Relaxed structures: In0.375Ga0.625As/In0.625Al0.375P on In0.25Ga0.75As(001)

Each layer is strained to the substrate's lattice, and an alloy is one quasirandom cell.

A superlattice of the two layers (Al7As24Ga15In26P24), relaxed in r2SCAN:
96
Lattice="8.1459 0 0 0 8.1459 0 0 0 34.6459" pbc="T T T"
Ga 0.011 4.113 0.746
Ga 4.065 4.107 0.766
In 0.01 8.119 0.767
Ga 4.064 8.106 0.769
As 2.036 4.162 2.143
As 6.112 4.162 2.125
As 6.003 8.051 2.236
As 2.145 8.051 2.255
In 2.077 2.071 3.682
In 6.07 2.071 3.67
Ga 2.072 6.068 3.667
Ga 6.075 6.068 3.655
As 8.144 6.103 4.999
As 4.077 6 5.12
As 8.143 2.027 5.19
As 4.077 2.139 5.31
Ga 4.075 4.114 6.698
In 8.145 4.117 6.688
In 4.075 8.097 6.695
In 8.145 8.088 6.694
As 2.138 4.094 8.184
As 6.009 4.094 8.187
As 2.037 8.138 8.299
As 6.109 8.138 8.302
Ga 2.07 2.076 9.613
Ga 6.077 2.076 9.615
Ga 2.071 6.081 9.61
Ga 6.076 6.082 9.611
As 0 6.012 10.916
As 0.001 2.145 10.961
As 4.073 6.109 11.021
As 4.073 2.039 11.067
Ga 4.074 4.105 12.425
Ga 8.145 4.11 12.416
Ga 4.074 8.113 12.433
In 8.145 8.123 12.429
As 2.037 4.16 13.798
As 6.109 4.16 13.802
As 2.142 8.055 13.907
As 6.004 8.056 13.911
In 2.079 2.069 15.342
Ga 2.073 6.072 15.327
Ga 6.073 6.072 15.334
In 6.068 2.069 15.351
As 0.004 6.105 16.665
As 4.069 5.992 16.785
As 0.005 2.027 16.862
As 4.068 2.143 16.985
In 0.004 4.121 18.36
Al 4.065 4.116 18.376
In 0.006 8.087 18.369
In 4.067 8.092 18.361
P 5.999 4.105 19.73
P 2.144 4.105 19.761
P 6.108 8.119 19.848
P 2.038 8.119 19.877
In 2.075 2.073 21.298
In 6.073 2.074 21.256
In 6.073 6.073 21.312
In 2.076 6.075 21.354
P 8.124 2.15 22.735
P 8.125 5.998 22.773
P 4.099 2.037 22.851
P 4.099 6.109 22.891
Al 4.111 0.007 24.133
In 8.096 0.008 24.123
Al 4.108 4.066 24.125
Al 8.106 4.065 24.117
P 2.034 4.069 25.298
P 2.141 0.003 25.412
P 6.105 4.069 25.482
P 5.992 0.002 25.594
In 2.074 2.073 26.838
Al 6.076 2.068 26.835
In 2.074 6.072 26.837
Al 6.076 6.077 26.836
P 8.044 2.036 28.146
P 8.044 6.11 28.155
P 4.181 2.146 28.264
P 4.181 6 28.273
In 8.106 0.006 29.65
Al 4.112 4.067 29.65
In 8.106 4.067 29.649
In 4.113 0.006 29.654
P 2.146 4.058 30.979
P 2.035 0.015 31.1
P 5.995 4.058 31.069
P 6.112 0.015 31.191
In 2.074 6.071 32.523
In 2.075 2.076 32.578
In 6.074 2.076 32.639
In 6.075 6.071 32.583
P 0.018 6.004 33.991
P 0.018 2.15 34.071
P 4.057 6.106 34.098
P 4.057 2.036 34.181
